Crystal record: NaGaP (C2/m)

NaGaP was built from NaGaAs (C2/m; itself a constructed crystal) by replacing As by P.

Structure relaxed by PBEsol in the program VASP. Also run on that structure: the hybrid HSE06 (VASP). Relaxed separately: the machine-learned potential PET-OMat-S and r2SCAN (VASP).

Computing times, on virtual CPUs of a shared AMD EPYC server
Method | k-points | One run
PBEsol (VASP) | 7×7×4 | 76 s on 1 CPU
r2SCAN (VASP) | 7×7×4 | 3.4 min on 1 CPU
TM (VASP) | 7×7×4 | 27 min on 1 CPU
HSE06 (VASP) | 4×4×2 | 2.6 min on 8 CPUs
PET-OMat-S | n/a | under 1 s on 1 CPU
One run is the wall time to compute the 6-atom cell from scratch, at fixed geometry with those k-points, plus any analysis of its bands, orbitals and charges, which differs between methods.

The formation energy's elemental references include orthorhombic P.

The crystal is monoclinic (C2/m). Its primitive cell in fractional coordinates:
a, b, c = 5.148, 5.148, 7.013 Å; α, β, γ = 99.35°, 99.35°, 43.88°
Na 0.1244 0.1244 0.3446
Na 0.8756 0.8756 0.6554
Ga 0.3809 0.3809 0.0505
Ga 0.6191 0.6191 0.9495
P 0.1783 0.1783 0.7701
P 0.8217 0.8217 0.2299

Na has 4 P at 2.86 to 2.94 Å.

At 0 K, PBEsol finds no imaginary vibration at the zone centre.

Property | Method and value
Band gap (eV) | PBEsol gives 0.43, HSE06 gives 1.10, r2SCAN gives 0.77
Formation energy (eV/atom) | PBEsol gives −0.383, PET-OMat-S gives −0.400, r2SCAN gives −0.503
Volume per atom (Å³) | PBEsol gives 21.14, PET-OMat-S gives 21.95, r2SCAN gives 21.24
Bulk modulus (GPa) | PBEsol gives 42, PET-OMat-S gives 37
Harmonic-mean electron mass (m_e) | r2SCAN gives 0.197
Harmonic-mean hole mass (m_e) | r2SCAN gives 0.60
Shear modulus (GPa) | PBEsol gives 19, PET-OMat-S gives 19
Debye temperature from elasticity (K) | PBEsol gives 294, PET-OMat-S gives 290
Highest TO phonon at Γ (cm⁻¹) | PBEsol gives 320, PET-OMat-S gives 307

In PBEsol the gap is indirect; the valence edge is mainly P p.